Relaxed crystal structures

V2CP (P63/mmc), relaxed in PBE:
{"group": "P6_3/mmc", "cell": {"a": 3.069, "c": 10.897}, "sites": [["V", "4f", "1/3", "2/3", 0.098], ["P", "2d", "1/3", "2/3", 0.75], ["C", "2a", 0, 0, 0]]}

V5B2P (I4/mcm), relaxed in PBE:
{"group": "I4/mcm", "cell": {"a": 5.728, "c": 10.613}, "sites": [["V", "4c", 0, 0, 0], ["V", "16l", 0.1695, 0.6695, 0.1398], ["P", "4a", 0, 0, 0.25], ["B", "8h", 0.6149, 0.1149, 0]]}

V3PN (Cmcm), relaxed in PBE:
{"group": "Cmcm", "cell": {"a": 3.11, "b": 9.725, "c": 7.37}, "sites": [["V", "4c", 0, 0.0653, 0.25], ["V", "8f", 0, 0.3665, 0.0515], ["P", "4c", 0, 0.7474, 0.25], ["N", "4a", 0, 0, 0]]}

VCoP (Pnma), relaxed in PBE:
{"group": "Pnma", "cell": {"a": 5.856, "b": 3.506, "c": 6.681}, "sites": [["V", "4c", 0.0291, 0.25, 0.169], ["Co", "4c", 0.1427, 0.25, 0.5614], ["P", "4c", 0.2661, 0.25, 0.8753]]}

VCoP (Pnma), no spin, relaxed in PBE:
{"group": "Pnma", "cell": {"a": 5.864, "b": 3.501, "c": 6.68}, "sites": [["V", "4c", 0.0291, 0.25, 0.168], ["Co", "4c", 0.1433, 0.25, 0.5612], ["P", "4c", 0.2671, 0.25, 0.8746]]}

ZrV2B6 (P6/mmm), relaxed in PBE:
{"group": "P6/mmm", "cell": {"a": 3.058, "c": 9.589}, "sites": [["Zr", "1a", 0, 0, 0], ["V", "2e", 0, 0, 0.3456], ["B", "4h", "1/3", "2/3", 0.1879], ["B", "2d", "1/3", "2/3", 0.5]]}

V3B4P (P-6m2), relaxed in PBE:
{"group": "P-6m2", "cell": {"a": 3.023, "c": 9.215}, "sites": [["V", "1a", 0, 0, 0], ["V", "2g", 0, 0, 0.3222], ["B", "2h", "1/3", "2/3", 0.1636], ["B", "2i", "2/3", "1/3", 0.1651], ["P", "1d", "1/3", "2/3", 0.5]]}

V5C4P (P-6m2), relaxed in PBE:
{"group": "P-6m2", "cell": {"a": 2.969, "c": 12.817}, "sites": [["V", "1a", 0, 0, 0], ["C", "2h", "1/3", "2/3", 0.0945], ["V", "2i", "2/3", "1/3", 0.1877], ["C", "2g", 0, 0, 0.2812], ["V", "2h", "1/3", "2/3", 0.3668], ["P", "1f", "2/3", "1/3", 0.5]]}

V5C4P (P63/mmc), no spin, relaxed in PBE:
{"group": "P6_3/mmc", "cell": {"a": 2.979, "c": 25.504}, "sites": [["V", "2a", 0, 0, 0], ["C", "4f", "1/3", "2/3", 0.0464], ["V", "4f", "2/3", "1/3", 0.094], ["C", "4e", 0, 0, 0.1406], ["V", "4f", "1/3", "2/3", 0.1826], ["P", "2d", "2/3", "1/3", 0.25]]}

V7B10P2 (P-6m2), relaxed in PBE:
{"group": "P-6m2", "cell": {"a": 3.018, "c": 21.46}, "sites": [["V", "1a", 0, 0, 0], ["B", "2h", "1/3", "2/3", 0.0703], ["B", "2i", "2/3", "1/3", 0.0709], ["V", "2g", 0, 0, 0.1384], ["P", "2h", "1/3", "2/3", 0.2149], ["V", "2g", 0, 0, 0.2914], ["B", "2h", "1/3", "2/3", 0.3593], ["B", "2i", "2/3", "1/3", 0.3589], ["V", "2g", 0, 0, 0.4302], ["B", "1d", "1/3", "2/3", 0.5], ["B", "1f", "2/3", "1/3", 0.5]]}

VCr2P (I-4), relaxed in PBE:
{"group": "I-4", "cell": {"a": 9.158, "c": 4.613}, "sites": [["Cr", "8g", 0.0735, 0.1002, 0.2398], ["V", "8g", 0.3558, 0.0353, 0.9954], ["Cr", "8g", 0.1613, 0.2205, 0.7653], ["P", "8g", 0.288, 0.0508, 0.4975]]}

Cr3P (I-4), no spin, relaxed in PBE:
{"group": "I-4", "cell": {"a": 9.088, "c": 4.49}, "sites": [["Cr", "8g", 0.0753, 0.1014, 0.2364], ["Cr", "8g", 0.3582, 0.0295, 0.9991], ["Cr", "8g", 0.1658, 0.2223, 0.7699], ["P", "8g", 0.2903, 0.0451, 0.5036]]}
